Relaxed structures from a DFT study of NO adsorbed on Si-terminated C49-TiSi2(021) (axes a < c < b)

They can include metastable forms and reference structures, such as a clean host or a free molecule. Learned potentials proposed many of the starting structures, and made any amorphous part.

A slab (NOSi60Ti30), relaxed in rev-vdW-DF2 with the first 50 atoms held:
92
Lattice="11.7086 0 0 -1.6479 11.592 0 0 0 22.5" pbc="T T F"
Si 1.822 2.099 6
Si 10.859 4.418 6
Si 8.188 6.736 6
Si 5.517 9.055 6
Si 2.845 11.373 6
Si 8.806 2.053 6.371
Si 6.135 4.371 6.371
Si 3.464 6.689 6.371
Si 0.793 9.008 6.371
Si 9.83 11.326 6.371
Ti 7.108 0.096 7.026
Ti 4.437 2.414 7.026
Ti 1.766 4.732 7.026
Ti -0.906 7.051 7.026
Ti 8.132 9.369 7.026
Ti 11.299 2.226 7.299
Ti 8.627 4.544 7.299
Ti 5.956 6.863 7.299
Ti 3.285 9.181 7.299
Ti 0.614 11.499 7.299
Si 9.6 0.269 7.954
Si 6.929 2.587 7.954
Si 4.258 4.906 7.954
Si 1.586 7.224 7.954
Si -1.085 9.543 7.954
Si 4.876 0.222 8.325
Si 2.205 2.541 8.325
Si -0.466 4.859 8.325
Si 8.571 7.177 8.325
Si 5.9 9.496 8.325
Si 0.732 0.844 9.162
Si 9.77 3.162 9.162
Si 7.098 5.481 9.162
Si 4.427 7.799 9.162
Si 1.756 10.117 9.162
Si 7.717 0.797 9.533
Si 5.045 3.115 9.533
Si 2.374 5.434 9.533
Si -0.297 7.752 9.533
Si 8.74 10.07 9.533
Ti 3.347 1.158 10.188
Ti 0.676 3.477 10.188
Ti 9.713 5.795 10.188
Ti 7.042 8.114 10.188
Ti 4.371 10.432 10.188
Ti 10.209 0.97 10.46
Ti 7.538 3.289 10.46
Ti 4.866 5.607 10.46
Ti 2.195 7.926 10.46
Ti -0.476 10.244 10.46
Si 3.2 3.644 11.121
Si 0.485 5.988 11.135
Si 6.854 10.6 11.122
Si 5.825 1.337 11.151
Si 9.547 8.275 11.151
Si 1.125 1.331 11.527
Si 10.144 3.595 11.472
Si 7.526 5.957 11.519
Si 4.854 8.291 11.518
Si 2.162 10.606 11.523
Si 6.048 4.27 12.319
Si 3.388 6.594 12.321
Si 0.698 8.909 12.327
Si 9.736 11.214 12.318
Si 8.703 1.924 12.371
Si 1.339 4.2 12.634
Si 3.907 1.842 12.823
Si 10.326 6.482 12.807
Si 7.621 8.749 12.794
Si 4.933 11.099 12.807
Ti 5.919 6.801 13.333
Ti 3.238 9.135 13.338
Ti 11.172 2.258 13.429
Ti 8.638 4.459 13.378
Ti 0.54 11.477 13.378
Ti 6.431 2.069 13.61
Ti 3.819 4.378 13.581
Ti 1.158 6.701 13.6
Ti 10.165 9.011 13.624
Ti 7.48 11.242 13.565
Si 5.805 9.369 14.338
Si 4.765 0.144 14.362
Si 1.984 2.604 14.444
Si 8.491 7.096 14.354
N 10.31 3.938 14.551
Si 6.251 4.461 14.638
Si 3.572 6.785 14.637
Si 0.883 9.11 14.64
Si 9.86 11.43 14.64
Si 8.74 1.832 14.766
Si 0.295 4.53 14.821
O 10.188 2.667 15.343

A slab (NOSi60Ti30), relaxed in rev-vdW-DF2 with the first 50 atoms held:
92
Lattice="11.7086 0 0 -1.6479 11.592 0 0 0 22.5" pbc="T T F"
Si 1.822 2.099 6
Si 10.859 4.418 6
Si 8.188 6.736 6
Si 5.517 9.055 6
Si 2.845 11.373 6
Si 8.806 2.053 6.371
Si 6.135 4.371 6.371
Si 3.464 6.689 6.371
Si 0.793 9.008 6.371
Si 9.83 11.326 6.371
Ti 7.108 0.096 7.026
Ti 4.437 2.414 7.026
Ti 1.766 4.732 7.026
Ti -0.906 7.051 7.026
Ti 8.132 9.369 7.026
Ti 11.299 2.226 7.299
Ti 8.627 4.544 7.299
Ti 5.956 6.863 7.299
Ti 3.285 9.181 7.299
Ti 0.614 11.499 7.299
Si 9.6 0.269 7.954
Si 6.929 2.587 7.954
Si 4.258 4.906 7.954
Si 1.586 7.224 7.954
Si -1.085 9.543 7.954
Si 4.876 0.222 8.325
Si 2.205 2.541 8.325
Si -0.466 4.859 8.325
Si 8.571 7.177 8.325
Si 5.9 9.496 8.325
Si 0.732 0.844 9.162
Si 9.77 3.162 9.162
Si 7.098 5.481 9.162
Si 4.427 7.799 9.162
Si 1.756 10.117 9.162
Si 7.717 0.797 9.533
Si 5.045 3.115 9.533
Si 2.374 5.434 9.533
Si -0.297 7.752 9.533
Si 8.74 10.07 9.533
Ti 3.347 1.158 10.188
Ti 0.676 3.477 10.188
Ti 9.713 5.795 10.188
Ti 7.042 8.114 10.188
Ti 4.371 10.432 10.188
Ti 10.209 0.97 10.46
Ti 7.538 3.289 10.46
Ti 4.866 5.607 10.46
Ti 2.195 7.926 10.46
Ti -0.476 10.244 10.46
Si 5.828 1.351 11.136
Si 0.488 5.964 11.123
Si 6.896 10.6 11.122
Si 3.18 3.639 11.151
Si 9.52 8.294 11.152
Si 1.16 1.32 11.52
Si 10.196 3.653 11.518
Si 7.504 5.97 11.524
Si 4.821 8.29 11.53
Si 2.132 10.552 11.473
Si 8.73 1.957 12.322
Si 6.042 4.271 12.327
Si 3.371 6.577 12.318
Si 9.742 11.225 12.32
Si 0.69 8.882 12.372
Si 5.035 11.154 12.634
Si 3.96 1.846 12.804
Si 1.255 4.112 12.798
Si 10.276 6.463 12.807
Si 7.602 8.798 12.824
Ti 11.261 2.164 13.333
Ti 8.581 4.498 13.337
Ti 5.884 6.841 13.379
Ti 3.157 9.215 13.43
Ti 0.624 11.416 13.38
Ti 6.5 2.064 13.601
Ti 3.8 4.374 13.624
Ti 1.115 6.608 13.564
Ti 10.127 9.024 13.612
Ti 7.514 11.333 13.584
Si -0.563 4.734 14.338
Si 2.129 2.454 14.354
Si 8.459 7.098 14.363
Si 5.681 9.561 14.445
N 2.3 10.898 14.55
Si 8.915 2.149 14.638
Si 6.228 4.475 14.64
Si 3.495 6.798 14.639
Si 9.947 11.419 14.64
Si 0.727 8.79 14.767
Si 3.995 11.484 14.821
O 2.174 9.628 15.345

A slab (NOSi60Ti30), relaxed in rev-vdW-DF2 with the first 50 atoms held:
92
Lattice="11.7086 0 0 -1.6479 11.592 0 0 0 22.5" pbc="T T F"
Si 1.822 2.099 6
Si 10.859 4.418 6
Si 8.188 6.736 6
Si 5.517 9.055 6
Si 2.845 11.373 6
Si 8.806 2.053 6.371
Si 6.135 4.371 6.371
Si 3.464 6.689 6.371
Si 0.793 9.008 6.371
Si 9.83 11.326 6.371
Ti 7.108 0.096 7.026
Ti 4.437 2.414 7.026
Ti 1.766 4.732 7.026
Ti -0.906 7.051 7.026
Ti 8.132 9.369 7.026
Ti 11.299 2.226 7.299
Ti 8.627 4.544 7.299
Ti 5.956 6.863 7.299
Ti 3.285 9.181 7.299
Ti 0.614 11.499 7.299
Si 9.6 0.269 7.954
Si 6.929 2.587 7.954
Si 4.258 4.906 7.954
Si 1.586 7.224 7.954
Si -1.085 9.543 7.954
Si 4.876 0.222 8.325
Si 2.205 2.541 8.325
Si -0.466 4.859 8.325
Si 8.571 7.177 8.325
Si 5.9 9.496 8.325
Si 0.732 0.844 9.162
Si 9.77 3.162 9.162
Si 7.098 5.481 9.162
Si 4.427 7.799 9.162
Si 1.756 10.117 9.162
Si 7.717 0.797 9.533
Si 5.045 3.115 9.533
Si 2.374 5.434 9.533
Si -0.297 7.752 9.533
Si 8.74 10.07 9.533
Ti 3.347 1.158 10.188
Ti 0.676 3.477 10.188
Ti 9.713 5.795 10.188
Ti 7.042 8.114 10.188
Ti 4.371 10.432 10.188
Ti 10.209 0.97 10.46
Ti 7.538 3.289 10.46
Ti 4.866 5.607 10.46
Ti 2.195 7.926 10.46
Ti -0.476 10.244 10.46
Si 5.831 1.327 11.121
Si 0.529 5.963 11.121
Si 9.523 8.306 11.135
Si 3.155 3.656 11.151
Si 6.875 10.593 11.151
Si 1.138 1.333 11.523
Si 10.163 3.651 11.528
Si 7.473 5.914 11.473
Si 4.854 8.275 11.519
Si 2.182 10.609 11.518
Si 8.713 1.94 12.318
Si 3.377 6.588 12.32
Si 0.717 8.913 12.321
Si 9.736 11.227 12.327
Si 6.031 4.243 12.371
Si 10.377 6.519 12.634
Si 3.909 1.825 12.807
Si 1.235 4.16 12.823
Si 7.655 8.8 12.806
Si 4.95 11.066 12.796
Ti 3.247 9.119 13.333
Ti 0.566 11.453 13.337
Ti 11.225 2.204 13.379
Ti 8.5 4.576 13.429
Ti 5.966 6.777 13.379
Ti 6.457 1.968 13.563
Ti 3.759 4.388 13.611
Ti 1.147 6.696 13.581
Ti 10.195 9.019 13.599
Ti 7.494 11.328 13.623
Si 4.781 0.096 14.338
Si 2.093 2.462 14.362
Si -0.687 4.923 14.444
Si 5.822 9.412 14.354
Si 8.835 2.156 14.639
N 7.64 6.258 14.55
Si 3.578 6.781 14.638
Si 0.9 9.103 14.637
Si 9.921 11.428 14.64
Si 6.07 4.149 14.766
Si 9.334 6.847 14.821
O 7.517 4.987 15.343

A slab (NOSi60Ti30), relaxed in rev-vdW-DF2 with the first 50 atoms held:
92
Lattice="11.7086 0 0 -1.6479 11.592 0 0 0 22.5" pbc="T T F"
Si 1.822 2.099 6
Si 10.859 4.418 6
Si 8.188 6.736 6
Si 5.517 9.055 6
Si 2.845 11.373 6
Si 8.806 2.053 6.371
Si 6.135 4.371 6.371
Si 3.464 6.689 6.371
Si 0.793 9.008 6.371
Si 9.83 11.326 6.371
Ti 7.108 0.096 7.026
Ti 4.437 2.414 7.026
Ti 1.766 4.732 7.026
Ti -0.906 7.051 7.026
Ti 8.132 9.369 7.026
Ti 11.299 2.226 7.299
Ti 8.627 4.544 7.299
Ti 5.956 6.863 7.299
Ti 3.285 9.181 7.299
Ti 0.614 11.499 7.299
Si 9.6 0.269 7.954
Si 6.929 2.587 7.954
Si 4.258 4.906 7.954
Si 1.586 7.224 7.954
Si -1.085 9.543 7.954
Si 4.876 0.222 8.325
Si 2.205 2.541 8.325
Si -0.466 4.859 8.325
Si 8.571 7.177 8.325
Si 5.9 9.496 8.325
Si 0.732 0.844 9.162
Si 9.77 3.162 9.162
Si 7.098 5.481 9.162
Si 4.427 7.799 9.162
Si 1.756 10.117 9.162
Si 7.717 0.797 9.533
Si 5.045 3.115 9.533
Si 2.374 5.434 9.533
Si -0.297 7.752 9.533
Si 8.74 10.07 9.533
Ti 3.347 1.158 10.188
Ti 0.676 3.477 10.188
Ti 9.713 5.795 10.188
Ti 7.042 8.114 10.188
Ti 4.371 10.432 10.188
Ti 10.209 0.97 10.46
Ti 7.538 3.289 10.46
Ti 4.866 5.607 10.46
Ti 2.195 7.926 10.46
Ti -0.476 10.244 10.46
Si 5.84 1.349 11.144
Si 3.168 3.648 11.117
Si 0.5 5.974 11.127
Si 9.539 8.289 11.13
Si 6.862 10.609 11.125
Si 1.153 1.319 11.509
Si 10.187 3.645 11.517
Si 7.5 5.96 11.519
Si 4.844 8.282 11.51
Si 2.175 10.603 11.509
Si 8.753 1.913 12.324
Si 3.369 6.611 12.316
Si 0.712 8.912 12.327
Si 9.749 11.216 12.321
Si 6.028 4.286 12.406
Si 3.938 1.849 12.827
Si 1.214 4.145 12.786
Si 10.3 6.47 12.792
Si 7.635 8.775 12.796
Si 4.957 11.111 12.809
Ti 11.274 2.176 13.333
Ti 3.249 9.15 13.332
Ti 0.582 11.455 13.335
Ti 8.577 4.514 13.351
Ti 5.926 6.848 13.362
Ti 3.674 4.411 13.563
Ti 1.118 6.687 13.599
Ti 10.165 9.006 13.607
Ti 7.506 11.296 13.591
Ti 6.56 2.065 13.652
Si 2.11 2.452 14.332
Si -0.552 4.751 14.345
Si 5.842 9.422 14.34
Si 4.796 0.139 14.351
Si 8.499 7.092 14.352
Si 3.527 6.826 14.641
Si 0.888 9.106 14.644
Si 9.951 11.406 14.637
Si 9.097 1.929 14.8
Si 5.769 4.635 14.823
N 8.005 3.324 14.869
O 6.661 3.231 15.464

A slab (NOSi60Ti30), relaxed in rev-vdW-DF2 with the first 50 atoms held:
92
Lattice="11.7086 0 0 -1.6479 11.592 0 0 0 22.5" pbc="T T F"
Si 1.822 2.099 6
Si 10.859 4.418 6
Si 8.188 6.736 6
Si 5.517 9.055 6
Si 2.845 11.373 6
Si 8.806 2.053 6.371
Si 6.135 4.371 6.371
Si 3.464 6.689 6.371
Si 0.793 9.008 6.371
Si 9.83 11.326 6.371
Ti 7.108 0.096 7.026
Ti 4.437 2.414 7.026
Ti 1.766 4.732 7.026
Ti -0.906 7.051 7.026
Ti 8.132 9.369 7.026
Ti 11.299 2.226 7.299
Ti 8.627 4.544 7.299
Ti 5.956 6.863 7.299
Ti 3.285 9.181 7.299
Ti 0.614 11.499 7.299
Si 9.6 0.269 7.954
Si 6.929 2.587 7.954
Si 4.258 4.906 7.954
Si 1.586 7.224 7.954
Si -1.085 9.543 7.954
Si 4.876 0.222 8.325
Si 2.205 2.541 8.325
Si -0.466 4.859 8.325
Si 8.571 7.177 8.325
Si 5.9 9.496 8.325
Si 0.732 0.844 9.162
Si 9.77 3.162 9.162
Si 7.098 5.481 9.162
Si 4.427 7.799 9.162
Si 1.756 10.117 9.162
Si 7.717 0.797 9.533
Si 5.045 3.115 9.533
Si 2.374 5.434 9.533
Si -0.297 7.752 9.533
Si 8.74 10.07 9.533
Ti 3.347 1.158 10.188
Ti 0.676 3.477 10.188
Ti 9.713 5.795 10.188
Ti 7.042 8.114 10.188
Ti 4.371 10.432 10.188
Ti 10.209 0.97 10.46
Ti 7.538 3.289 10.46
Ti 4.866 5.607 10.46
Ti 2.195 7.926 10.46
Ti -0.476 10.244 10.46
Si 5.838 1.34 11.14
Si 3.175 3.652 11.14
Si 0.5 5.976 11.135
Si 9.535 8.289 11.138
Si 6.875 10.608 11.131
Si 1.136 1.311 11.501
Si 10.183 3.649 11.521
Si 7.501 5.951 11.504
Si 4.84 8.262 11.508
Si 2.15 10.586 11.518
Si 8.744 1.978 12.349
Si 6.051 4.229 12.343
Si 3.37 6.561 12.319
Si 0.671 8.888 12.316
Si 9.701 11.226 12.342
Si 4.937 11.039 12.723
Si 1.262 4.149 12.816
Si 10.29 6.466 12.826
Si 7.609 8.786 12.809
Si 3.947 1.823 12.858
Ti 11.277 2.165 13.334
Ti 8.553 4.523 13.343
Ti 5.911 6.795 13.317
Ti 3.224 9.092 13.324
Ti 0.526 11.454 13.329
Ti 3.809 4.363 13.633
Ti 1.126 6.693 13.612
Ti 10.131 9.019 13.627
Ti 6.591 1.905 13.748
Ti 7.37 11.36 13.672
Si 3.045 11.552 14.24
Si 5.779 9.328 14.333
Si 2.117 2.446 14.36
Si -0.514 4.786 14.392
Si 8.472 7.093 14.361
Si 3.553 6.766 14.639
Si 0.834 9.094 14.637
Si 6.237 4.421 14.655
Si 9.841 11.456 14.662
Si 9.134 2.402 14.779
N 8.045 0.979 15.046
O 6.757 1.096 15.546
